Relaxed point defects in CuZn2GaTe4 (I-42m)

Each is one defect in a periodic cell, named by the atoms that it adds and removes. Nearby atoms may have rearranged, and its site needn't be the most stable one. Unless it was free, the lattice is the bulk crystal's, which may come from another functional.

Ga in place of one Zn atom (Cu6Ga7Te24Zn11, charge -1), relaxed in r2SCAN:
48
Lattice="3.037 -9.1111 -6.0565 3.037 9.1111 -6.0565 9.1111 -3.037 6.0565" pbc="T T T"
Zn 6.056 -3.075 -9.112
Zn 8.993 0.043 -9.139
Te 4.508 -4.548 -7.557
Te 7.584 -1.565 -7.571
Te 4.524 1.492 -7.57
Ga 6.033 -6.131 -6.064
Cu 9.09 -3.057 -6.099
Ga 6.006 -0.053 -6.07
Cu 3.048 2.979 -6.074
Cu 9.195 2.918 -5.889
Te 4.442 -7.643 -4.642
Te 7.582 -4.528 -4.611
Te 13.681 -4.545 -4.588
Te 4.479 -1.616 -4.571
Te 10.592 -1.572 -4.629
Te 7.58 1.481 -4.556
Te 4.53 4.51 -4.595
Zn 9.059 -6.073 -3.064
Zn 9.187 0.004 -3.053
Zn 6.125 -2.977 -3.028
Zn 12.126 -3.048 -3.041
Zn 3.041 -0.024 -3.034
Zn 6.06 3.022 -3.039
Ga 3.27 -5.719 -2.811
Te 7.428 -7.522 -1.579
Te 10.617 -10.666 -1.526
Te 10.618 -4.607 -1.515
Te 1.518 -1.531 -1.497
Te 7.646 -1.418 -1.494
Te 4.582 1.476 -1.497
Te 10.695 1.488 -1.49
Te 7.563 4.56 -1.512
Te 5.045 -4.215 -1.017
Ga 8.997 -9.079 -0.134
Cu 12.106 6.024 -0.064
Cu 12.071 -6.121 -0.015
Ga 9.093 -3.061 -0.003
Cu 6.078 -0.007 0.002
Ga 9.114 3.018 -0.023
Ga 3.071 -2.973 0.072
Te 10.552 -7.655 1.375
Te 10.658 -1.513 1.481
Te 7.558 1.491 1.479
Te 7.65 -4.617 1.58
Te 4.568 -1.406 1.567
Zn 9.212 -6.136 3.014
Zn 6.065 -3.046 2.99
Zn 9.1 -0.026 3.014

Ga in place of one Zn atom (Cu16Ga17Te64Zn31, charge +1), relaxed in r2SCAN:
128
Lattice="0 -12.1481 -12.1131 -12.1481 0 -12.1131 12.1481 0 -12.1131" pbc="T T T"
Te -1.552 -10.605 -31.762
Cu 3.038 -9.127 -30.287
Te -4.523 -10.605 -28.799
Te 1.552 -10.599 -28.783
Te -1.552 -7.623 -28.779
Zn 6.063 -9.119 -27.258
Zn 3.035 -6.086 -27.25
Zn 0.004 -9.112 -27.238
Te -7.561 -10.663 -25.708
Te -1.486 -10.664 -25.709
Te 4.583 -10.66 -25.704
Te -4.586 -7.562 -25.71
Te 1.49 -7.566 -25.702
Te -1.484 -4.588 -25.708
Ga 9.086 -9.151 -24.263
Ga -3.033 -9.108 -24.233
Ga 3.031 -9.12 -24.219
Cu 0 -6.078 -24.224
Cu 6.067 -6.078 -24.228
Te -10.643 -10.665 -22.742
Te -4.577 -10.656 -22.742
Te 1.486 -10.659 -22.73
Te 7.554 -10.657 -22.737
Te -7.551 -7.566 -22.736
Te -1.491 -7.569 -22.738
Te 4.578 -7.567 -22.736
Te -4.581 -4.583 -22.731
Te 1.495 -4.587 -22.739
Te -1.486 -1.505 -22.739
Zn -3.035 -12.138 -21.196
Zn -6.053 -9.115 -21.199
Zn -0.005 -9.112 -21.198
Zn 6.06 -9.11 -21.198
Zn -3.033 -6.082 -21.203
Zn 3.036 -6.076 -21.197
Zn 9.086 -6.052 -21.161
Zn 0.002 -3.055 -21.198
Zn 6.069 -3.039 -21.192
Zn 3.068 -0.023 -21.16
Te -7.609 -10.598 -19.653
Te -1.552 -10.595 -19.653
Te 4.521 -10.602 -19.658
Te -4.519 -7.625 -19.654
Te 1.547 -7.624 -19.66
Te 7.612 -7.624 -19.652
Te -1.548 -4.533 -19.656
Te 4.523 -4.53 -19.652
Te 1.554 -1.563 -19.654
Te -4.52 -1.546 -19.655
Te -10.596 -7.612 -19.649
Te -7.63 -4.527 -19.649
Ga -0.004 -12.145 -18.18
Ga 6.07 -12.145 -18.179
Cu -3.036 -9.113 -18.167
Cu 3.035 -9.111 -18.181
Cu 9.109 -9.098 -18.169
Ga -6.069 -6.077 -18.18
Ga 0.004 -6.078 -18.178
Ga 6.068 -6.07 -18.164
Cu -3.035 -3.044 -18.177
Cu 3.044 -3.045 -18.162
Ga 6.079 -0.007 -18.163
Ga 12.102 -6.052 -18.146
Ga 0.04 -0.022 -18.146
Te -4.529 -10.602 -16.677
Te 1.547 -10.602 -16.689
Te -7.626 -7.62 -16.691
Te -1.546 -7.617 -16.683
Te 4.524 -7.624 -16.684
Te -10.603 -4.535 -16.681
Te -4.528 -4.531 -16.684
Te 1.543 -4.531 -16.68
Te 7.62 -4.527 -16.683
Te -7.617 -1.543 -16.68
Te -1.55 -1.545 -16.686
Te 4.529 -1.547 -16.676
Zn 0.004 -9.11 -15.162
Zn 3.035 -12.142 -15.15
Zn 6.076 -9.103 -15.146
Zn -3.033 -6.072 -15.147
Zn 3.043 -6.069 -15.149
Zn 9.103 -6.063 -15.134
Zn -6.069 -3.038 -15.145
Zn 0.001 -3.042 -15.141
Zn 6.08 -3.038 -15.142
Zn 12.137 -3.033 -15.142
Zn -3.035 -0.001 -15.137
Zn 3.045 -0.006 -15.133
Zn 9.105 -0.014 -15.149
Te -1.481 -10.666 -13.61
Te -4.589 -7.559 -13.599
Te 1.48 -7.557 -13.606
Te -7.562 -4.588 -13.604
Te -1.492 -4.589 -13.588
Te 4.59 -4.589 -13.601
Te -10.657 -1.485 -13.596
Te -4.584 -1.491 -13.597
Te 1.482 -1.487 -13.598
Te 7.562 -1.489 -13.595
Ga 3.06 -9.071 -12.146
Cu 0.01 -6.073 -12.11
Cu 6.082 -6.068 -12.116
Ga -9.112 -3.046 -12.12
Ga -3.034 -3.03 -12.107
Ga 3.043 -3.034 -12.131
Ga 9.104 -3.047 -12.122
Cu -6.067 0 -12.114
Cu 0 0 -12.109
Cu 6.068 -0.008 -12.116
Cu 12.137 -0.003 -12.115
Te -1.505 -7.561 -10.627
Te -4.583 -4.588 -10.626
Te 1.491 -4.574 -10.626
Te -7.566 -1.49 -10.63
Te -1.492 -1.487 -10.618
Te 4.578 -1.495 -10.625
Ga 0.005 -9.111 -9.088
Zn 3.061 -6.05 -9.123
Zn 0.009 -3.022 -9.085
Zn 6.069 -3.038 -9.089
Zn 3.033 -0.005 -9.089
Zn 9.095 -0.025 -9.127
Te -1.551 -4.51 -7.543
Te -4.529 -1.543 -7.547
Te 1.552 -1.546 -7.536
Cu -3.046 -3.03 -6.06
Cu 3.035 -3.035 -6.052
Te -1.546 -1.545 -4.574

Zn in place of one Cu atom (Cu15Ga16Te64Zn33, charge +1), relaxed in r2SCAN:
128
Lattice="0 -12.1481 -12.1131 -12.1481 0 -12.1131 12.1481 0 -12.1131" pbc="T T T"
Te -1.551 -10.6 -31.75
Cu -3.041 -9.108 -30.272
Te -4.528 -10.606 -28.788
Te 1.548 -10.601 -28.79
Te -1.543 -7.622 -28.789
Zn 0.002 -9.115 -27.251
Zn 6.062 -9.118 -27.252
Zn 3.033 -6.089 -27.251
Te -7.548 -10.666 -25.711
Te -1.485 -10.665 -25.711
Te 4.578 -10.66 -25.706
Te -4.588 -7.563 -25.708
Te 1.489 -7.571 -25.706
Te -1.484 -4.601 -25.712
Ga -3.033 -9.116 -24.239
Ga 3.032 -9.118 -24.218
Ga 9.081 -9.082 -24.185
Cu -6.072 -6.075 -24.223
Cu 0.002 -6.088 -24.226
Ga 3.068 -3.069 -24.186
Te -4.577 -10.656 -22.739
Te 1.487 -10.661 -22.732
Te 7.55 -10.659 -22.731
Te -10.614 -10.616 -22.691
Te -7.566 -7.567 -22.732
Te -1.492 -7.572 -22.74
Te 4.582 -7.567 -22.737
Te -4.581 -4.582 -22.732
Te 1.489 -4.596 -22.732
Te -1.53 -1.527 -22.696
Zn -3.034 -12.146 -21.202
Zn 9.08 -12.117 -21.162
Zn -6.06 -9.114 -21.201
Zn -0.003 -9.114 -21.201
Zn 6.067 -9.103 -21.188
Zn 12.116 -9.083 -21.161
Zn -3.03 -6.084 -21.201
Zn 3.046 -6.082 -21.189
Zn 9.102 -6.069 -21.19
Zn 0.034 -3.061 -21.167
Zn 6.08 -3.047 -21.189
Zn 3.07 -0.032 -21.16
Te -1.553 -10.596 -19.655
Te 4.521 -10.603 -19.657
Te -10.595 -7.618 -19.651
Te -4.522 -7.622 -19.653
Te 1.547 -7.626 -19.657
Te -7.624 -4.526 -19.653
Te -1.55 -4.528 -19.653
Te -7.616 -10.594 -19.649
Te 7.624 -7.625 -19.649
Te 4.522 -4.524 -19.65
Te -4.53 -1.554 -19.65
Te 1.552 -1.549 -19.638
Ga 6.074 -12.139 -18.173
Cu -9.111 -9.112 -18.17
Cu -3.036 -9.112 -18.168
Cu 3.041 -9.108 -18.178
Ga -6.073 -6.075 -18.175
Ga 0.009 -6.074 -18.174
Ga 6.073 -6.075 -18.173
Ga 12.139 -6.074 -18.173
Cu -9.11 -3.039 -18.168
Cu -3.034 -3.039 -18.17
Cu 3.042 -3.042 -18.158
Ga 0 -0.001 -18.153
Ga 6.076 -0.009 -18.173
Te -4.534 -10.599 -16.681
Te 1.545 -10.604 -16.694
Te -7.619 -7.62 -16.681
Te -1.55 -7.612 -16.683
Te 4.528 -7.621 -16.682
Te -10.598 -4.537 -16.683
Te -4.527 -4.53 -16.681
Te 1.543 -4.528 -16.675
Te 7.62 -4.529 -16.683
Te -7.613 -1.551 -16.683
Te -1.548 -1.549 -16.677
Te 4.528 -1.543 -16.676
Zn 3.068 -12.118 -15.175
Zn 0.034 -9.076 -15.181
Zn 12.116 -3.07 -15.179
Zn 9.084 -0.031 -15.173
Zn 6.08 -9.104 -15.149
Zn -3.031 -6.062 -15.138
Zn 3.046 -6.069 -15.148
Zn 9.102 -6.083 -15.149
Zn -6.06 -3.033 -15.14
Zn -0.002 -3.035 -15.138
Zn 6.07 -3.045 -15.149
Zn -3.034 -0.004 -15.138
Zn 3.034 0.001 -15.138
Te -1.529 -10.613 -13.638
Te -4.584 -7.565 -13.601
Te 1.484 -7.549 -13.598
Te -7.562 -4.586 -13.602
Te -1.489 -4.58 -13.592
Te 4.59 -4.588 -13.596
Te -10.616 -1.534 -13.638
Te -4.579 -1.491 -13.592
Te 1.484 -1.486 -13.599
Te 7.55 -1.484 -13.598
Ga 3.067 -9.083 -12.157
Ga 9.083 -3.067 -12.156
Zn 0.004 -12.143 -12.115
Cu -6.074 -6.077 -12.115
Cu -0.002 -6.064 -12.112
Ga -3.033 -3.035 -12.104
Ga 3.035 -3.036 -12.127
Cu -6.061 -0.003 -12.111
Cu -0.001 -0.003 -12.111
Cu 6.062 0 -12.113
Te -1.49 -7.554 -10.617
Te -4.584 -4.584 -10.624
Te 1.492 -4.578 -10.627
Te -7.552 -1.491 -10.618
Te -1.489 -1.49 -10.619
Te 4.577 -1.493 -10.626
Zn 3.033 -6.063 -9.089
Zn 0.003 -3.036 -9.088
Zn 6.062 -3.034 -9.088
Zn 3.034 -0.005 -9.089
Te -1.548 -4.524 -7.544
Te 1.553 -1.555 -7.542
Te -4.523 -1.547 -7.545
Cu -3.041 -3.043 -6.066
Ga 0.001 -0.001 -6.082
Te -1.545 -1.545 -4.581

One Cu vacancy (Cu15Ga16Te64Zn32, charge -1), relaxed in r2SCAN:
127
Lattice="0 -12.1481 -12.1131 -12.1481 0 -12.1131 12.1481 0 -12.1131" pbc="T T T"
Te -1.546 -10.602 -31.794
Cu -3.025 -9.122 -30.293
Te -4.529 -10.602 -28.797
Te 1.544 -10.604 -28.806
Te -1.545 -7.619 -28.797
Zn 3.039 -12.141 -27.261
Zn 0.007 -9.109 -27.263
Te -7.574 -10.656 -25.712
Te -1.489 -10.66 -25.718
Te 4.589 -10.659 -25.71
Te -4.587 -7.562 -25.722
Te 1.487 -7.56 -25.71
Te -1.493 -4.577 -25.711
Ga -9.123 -9.123 -24.194
Ga -3.041 -9.109 -24.237
Ga 3.041 -9.107 -24.23
Cu -0.002 -6.065 -24.228
Cu 6.074 -6.074 -24.22
Ga -3.024 -3.025 -24.194
Te -10.686 -10.684 -22.81
Te -1.461 -1.464 -22.81
Te -4.585 -10.654 -22.741
Te 1.493 -10.654 -22.734
Te 7.579 -10.655 -22.742
Te -7.557 -7.554 -22.74
Te -1.495 -7.567 -22.74
Te 4.583 -7.566 -22.729
Te -4.593 -4.591 -22.74
Te 1.495 -4.573 -22.742
Zn -9.142 -12.099 -21.244
Zn -3.04 -12.141 -21.195
Zn -12.099 -9.141 -21.243
Zn -6.077 -9.106 -21.201
Zn -0.007 -9.11 -21.194
Zn 6.088 -9.121 -21.205
Zn -3.043 -6.073 -21.201
Zn 3.029 -6.063 -21.204
Zn -6.073 -3.041 -21.199
Zn -0.048 -3.009 -21.244
Zn -3.003 -0.051 -21.243
Te -7.622 -10.602 -19.662
Te 4.526 -10.598 -19.654
Te -10.603 -7.62 -19.661
Te -4.524 -7.625 -19.653
Te 1.548 -7.622 -19.653
Te 7.626 -7.625 -19.653
Te -7.627 -4.522 -19.652
Te -1.547 -4.528 -19.662
Te 4.524 -4.524 -19.653
Te -4.527 -1.545 -19.661
Te 1.547 -1.547 -19.682
Te -1.548 -10.601 -19.645
Ga -6.074 -12.141 -18.175
Cu -9.111 -9.111 -18.184
Cu -3.038 -9.111 -18.161
Cu 3.029 -9.12 -18.164
Ga -6.075 -6.074 -18.179
Ga -0.008 -6.075 -18.174
Ga 6.075 -6.074 -18.176
Cu -9.112 -3.036 -18.161
Cu -3.037 -3.038 -18.184
Cu 3.027 -3.027 -18.181
Ga 0.001 -0.001 -18.204
Te -4.528 -10.607 -16.673
Te 1.544 -10.603 -16.662
Te -7.622 -7.619 -16.688
Te -1.543 -7.62 -16.673
Te 4.528 -7.618 -16.684
Te -10.608 -4.526 -16.672
Te -4.53 -4.527 -16.688
Te 1.544 -4.528 -16.685
Te 7.62 -4.528 -16.684
Te -7.623 -1.54 -16.673
Te -1.545 -1.543 -16.693
Te 4.528 -1.545 -16.685
Zn -3.003 -12.101 -15.101
Zn -6.074 -9.105 -15.146
Zn -0.047 -9.145 -15.1
Zn 6.062 -9.119 -15.141
Zn -9.107 -6.072 -15.144
Zn -3.043 -6.075 -15.145
Zn 3.028 -6.084 -15.141
Zn 9.119 -6.063 -15.14
Zn -12.102 -3.001 -15.099
Zn -6.078 -3.042 -15.145
Zn -0.007 -3.038 -15.149
Zn 6.085 -3.028 -15.141
Zn -9.15 -0.048 -15.099
Zn -3.04 -0.007 -15.149
Te -4.591 -7.558 -13.596
Te 1.491 -7.572 -13.598
Te -7.559 -4.589 -13.595
Te -1.489 -4.587 -13.598
Te 4.586 -4.585 -13.61
Te -4.59 -1.488 -13.598
Te 1.488 -1.488 -13.604
Te 7.573 -1.492 -13.598
Te -1.436 -10.711 -13.529
Te -10.716 -1.436 -13.525
Ga -3.013 -9.135 -12.164
Ga -9.136 -3.013 -12.163
Cu 0.001 -6.083 -12.115
Cu 6.074 -6.074 -12.124
Ga -3.043 -3.04 -12.118
Ga 3.041 -3.039 -12.123
Cu -6.086 0.001 -12.116
Cu -0.001 0 -12.114
Cu 6.086 -0.001 -12.115
Te -1.494 -7.577 -10.63
Te -4.583 -4.582 -10.616
Te 1.493 -4.58 -10.627
Te -7.578 -1.495 -10.629
Te -1.495 -1.493 -10.622
Te 4.583 -1.493 -10.627
Zn -3.028 -6.086 -9.092
Zn 3.04 -6.074 -9.087
Zn -6.087 -3.028 -9.092
Zn 0.006 -3.037 -9.082
Zn 3.039 -0.006 -9.082
Te -1.549 -4.525 -7.541
Te -4.526 -1.549 -7.54
Te 1.546 -1.545 -7.532
Ga 0.007 -6.072 -6.06
Cu -3.028 -3.029 -6.051
Ga 6.073 -0.007 -6.061
Ga -0.001 0 -6.034
Te -1.546 -1.544 -4.549

Cu in place of one Zn atom (Cu17Ga16Te64Zn31, charge -1), relaxed in r2SCAN:
128
Lattice="0 -12.1481 -12.1131 -12.1481 0 -12.1131 12.1481 0 -12.1131" pbc="T T T"
Zn -3.009 -12.116 -33.277
Cu 0.001 -9.113 -33.309
Te -1.515 -10.549 -31.811
Ga -0.046 -12.116 -30.324
Cu -3.02 -9.133 -30.296
Te -4.528 -10.603 -28.795
Te 1.539 -10.604 -28.809
Te -1.538 -7.617 -28.806
Zn 3.028 -12.136 -27.264
Zn 0.004 -9.11 -27.273
Zn -3.026 -6.079 -27.266
Te -7.566 -10.654 -25.711
Te -1.487 -10.661 -25.719
Te 4.585 -10.658 -25.712
Te -4.588 -7.56 -25.718
Te 1.489 -7.563 -25.714
Te -1.492 -4.581 -25.712
Cu -12.127 -12.129 -24.213
Cu 6.079 -12.143 -24.226
Ga -9.144 -9.152 -24.194
Ga -3.04 -9.115 -24.242
Ga 3.043 -9.103 -24.229
Cu 0 -6.072 -24.232
Ga -3.029 -3.029 -24.218
Te -4.587 -10.652 -22.739
Te 1.494 -10.654 -22.737
Te 7.578 -10.658 -22.738
Te -10.709 -10.616 -22.695
Te -7.58 -7.566 -22.738
Te -1.496 -7.566 -22.742
Te 4.589 -7.563 -22.732
Te -4.586 -4.581 -22.738
Te 1.491 -4.576 -22.742
Te -1.49 -1.479 -22.734
Zn -9.145 -12.121 -21.239
Zn -3.04 -12.147 -21.204
Zn -6.09 -9.106 -21.201
Zn -0.005 -9.11 -21.2
Zn 6.096 -9.114 -21.199
Zn -9.137 -6.106 -21.163
Zn -3.043 -6.077 -21.199
Zn 3.039 -6.062 -21.203
Zn 0.008 -3.02 -21.198
Te -7.634 -10.6 -19.66
Te -1.552 -10.598 -19.651
Te 4.531 -10.599 -19.655
Te -10.636 -7.671 -19.699
Te -4.531 -7.623 -19.652
Te 1.548 -7.616 -19.658
Te 7.64 -7.621 -19.658
Te -7.627 -4.526 -19.655
Te -1.549 -4.523 -19.66
Te 4.521 -4.517 -19.651
Te -4.528 -1.546 -19.66
Te 1.546 -1.532 -19.652
Ga -6.08 -12.141 -18.185
Cu -9.127 -9.093 -18.191
Cu -3.041 -9.109 -18.163
Cu 3.039 -9.11 -18.175
Ga -12.104 -6.104 -18.208
Ga -6.082 -6.071 -18.172
Ga -0.004 -6.07 -18.171
Ga 6.081 -6.08 -18.189
Cu -9.109 -3.039 -18.164
Cu -3.04 -3.035 -18.177
Cu 3.028 -3.027 -18.169
Ga -6.07 -0.003 -18.171
Te -4.533 -10.606 -16.677
Te 1.544 -10.598 -16.68
Te -7.625 -7.622 -16.686
Te -1.545 -7.616 -16.675
Te 4.531 -7.617 -16.685
Te -10.605 -4.528 -16.678
Te -4.53 -4.528 -16.684
Te 1.544 -4.529 -16.676
Te 7.62 -4.53 -16.685
Te -7.619 -1.543 -16.677
Te -1.548 -1.546 -16.685
Te 4.531 -1.54 -16.679
Zn -3.028 -12.14 -15.134
Zn 3.04 -12.142 -15.138
Zn -6.077 -9.102 -15.144
Zn 0.002 -9.11 -15.127
Zn 6.068 -9.119 -15.145
Zn -9.11 -6.073 -15.149
Zn -3.043 -6.069 -15.137
Zn 3.031 -6.088 -15.137
Zn -6.069 -3.036 -15.143
Zn -0.014 -3.036 -15.143
Zn 6.08 -3.037 -15.145
Zn -3.04 -0.009 -15.149
Te -1.493 -10.652 -13.587
Te -4.585 -7.566 -13.599
Te 1.492 -7.567 -13.586
Te -7.56 -4.586 -13.601
Te -1.488 -4.588 -13.592
Te 4.586 -4.586 -13.602
Te -10.664 -1.481 -13.599
Te -4.587 -1.488 -13.594
Te 1.488 -1.49 -13.603
Te 7.566 -1.488 -13.597
Ga -3.01 -9.071 -12.08
Cu -6.069 -6.072 -12.116
Cu -0.021 -6.091 -12.099
Cu 6.067 -6.081 -12.111
Ga -9.109 -3.03 -12.128
Ga -3.043 -3.044 -12.115
Ga 3.028 -3.046 -12.116
Cu -6.081 0.001 -12.116
Cu 0 -0.001 -12.118
Te -1.438 -7.609 -10.584
Te -4.582 -4.584 -10.619
Te 1.494 -4.593 -10.623
Te -7.572 -1.49 -10.625
Te -1.492 -1.495 -10.624
Te 4.581 -1.494 -10.629
Zn -2.997 -6.101 -9.129
Zn 0 -3.052 -9.084
Zn -6.08 -3.036 -9.094
Zn 6.068 -3.037 -9.081
Zn 3.042 -0.004 -9.085
Te -1.544 -4.54 -7.542
Te -4.526 -1.55 -7.544
Te 1.55 -1.551 -7.541
Cu -3.03 -3.043 -6.067
Ga 0.003 -0.001 -6.059
Te -1.547 -1.544 -4.568
Zn 0.004 -3.037 -3.031

Zn in place of one Ga atom (Cu16Ga15Te64Zn33, charge -1), relaxed in r2SCAN:
128
Lattice="0 -12.1481 -12.1131 -12.1481 0 -12.1131 12.1481 0 -12.1131" pbc="T T T"
Te -1.542 -10.607 -31.76
Cu -3.024 -9.123 -30.288
Cu 3.033 -9.119 -30.277
Ga 0.003 -6.088 -30.287
Te -4.522 -10.609 -28.788
Te 1.546 -10.606 -28.806
Te -1.539 -7.628 -28.788
Zn -9.108 -12.147 -27.252
Zn 3.017 -12.109 -27.273
Zn 0.044 -9.135 -27.275
Zn 6.064 -9.111 -27.255
Zn -3.029 -6.078 -27.262
Zn 3.038 -6.086 -27.254
Zn 0.001 -3.04 -27.252
Te -7.563 -10.656 -25.707
Te -1.486 -10.663 -25.726
Te 4.591 -10.663 -25.705
Te -4.585 -7.564 -25.714
Te 1.488 -7.56 -25.704
Te -1.491 -4.586 -25.709
Ga -9.122 -9.122 -24.219
Ga -3.028 -9.121 -24.245
Ga 3.044 -9.108 -24.235
Cu -0.001 -6.077 -24.228
Ga -3.027 -3.029 -24.22
Cu 0.001 -0.001 -24.216
Te -10.657 -10.657 -22.724
Te -4.581 -10.653 -22.74
Te 1.493 -10.656 -22.742
Te 7.564 -10.659 -22.745
Te -7.567 -7.568 -22.737
Te -1.495 -7.568 -22.741
Te 4.583 -7.566 -22.732
Te -4.581 -4.581 -22.738
Te 1.489 -4.586 -22.745
Te -1.491 -1.492 -22.726
Zn 9.133 -12.108 -21.184
Zn -6.076 -9.118 -21.195
Zn 0 -9.108 -21.203
Zn 6.088 -9.11 -21.2
Zn 12.109 -9.132 -21.181
Zn -3.031 -6.073 -21.196
Zn 3.038 -6.063 -21.201
Zn 9.109 -6.088 -21.199
Zn 0.039 -3.018 -21.184
Zn 6.06 -3.04 -21.198
Zn 3.015 -0.042 -21.182
Te -7.629 -10.604 -19.661
Te -1.552 -10.597 -19.655
Te 4.53 -10.6 -19.657
Te -10.6 -7.63 -19.661
Te -4.527 -7.621 -19.655
Te 1.547 -7.617 -19.656
Te -7.621 -4.528 -19.656
Te -1.547 -4.52 -19.662
Te -4.519 -1.545 -19.663
Te 7.629 -7.63 -19.646
Te 4.518 -4.523 -19.646
Te 1.543 -1.547 -19.647
Cu -3.04 -9.109 -18.166
Cu 3.04 -9.108 -18.176
Ga -6.074 -6.075 -18.165
Ga -0.002 -6.062 -18.174
Ga 6.074 -6.076 -18.192
Cu -9.107 -3.041 -18.167
Cu -3.033 -3.032 -18.169
Cu 3.026 -3.031 -18.174
Ga -6.062 -0.002 -18.175
Zn 0 -0.004 -18.172
Ga 6.061 0 -18.173
Te -4.532 -10.605 -16.678
Te 1.545 -10.602 -16.682
Te -7.62 -7.621 -16.688
Te -1.545 -7.615 -16.679
Te 4.531 -7.616 -16.682
Te -10.603 -4.534 -16.678
Te -4.528 -4.528 -16.688
Te 1.538 -4.523 -16.674
Te 7.617 -4.534 -16.683
Te -7.616 -1.544 -16.679
Te -1.547 -1.547 -16.693
Te 4.522 -1.542 -16.675
Zn -0.045 -3.018 -15.16
Zn 6.074 -3.034 -15.15
Zn -3.017 -0.043 -15.16
Zn 0 -9.108 -15.14
Zn 6.076 -9.118 -15.15
Zn -3.038 -6.064 -15.142
Zn 3.03 -6.074 -15.149
Zn -6.063 -3.038 -15.142
Zn 9.109 -0.002 -15.139
Te -1.489 -10.659 -13.595
Te -4.588 -7.561 -13.603
Te 1.49 -7.564 -13.595
Te -7.559 -4.589 -13.604
Te -1.489 -4.591 -13.59
Te 4.586 -4.588 -13.602
Te -10.658 -1.489 -13.594
Te -4.592 -1.488 -13.589
Te 1.487 -1.49 -13.612
Te 7.563 -1.494 -13.596
Ga -3.042 -9.106 -12.116
Cu -6.074 -6.076 -12.113
Cu 0.001 -6.075 -12.113
Cu 6.075 -6.076 -12.115
Ga -9.104 -3.045 -12.115
Ga -3.046 -3.046 -12.119
Ga 3.03 -3.031 -12.132
Cu -6.075 0.001 -12.113
Cu 0.001 -0.003 -12.126
Cu 6.076 -0.004 -12.115
Te -1.49 -7.564 -10.63
Te -4.587 -4.586 -10.616
Te 1.495 -4.582 -10.627
Te -7.564 -1.491 -10.631
Te -1.494 -1.495 -10.628
Te 4.581 -1.496 -10.629
Zn 3.032 -6.077 -9.083
Zn 0 -3.042 -9.089
Zn 6.076 -3.032 -9.083
Zn -3.041 -0.002 -9.09
Zn 3.041 0 -9.091
Te -1.547 -4.533 -7.543
Te 1.552 -1.552 -7.543
Te -4.532 -1.549 -7.543
Cu -3.04 -3.042 -6.063
Ga 0 -0.001 -6.064
Te -1.546 -1.548 -4.569
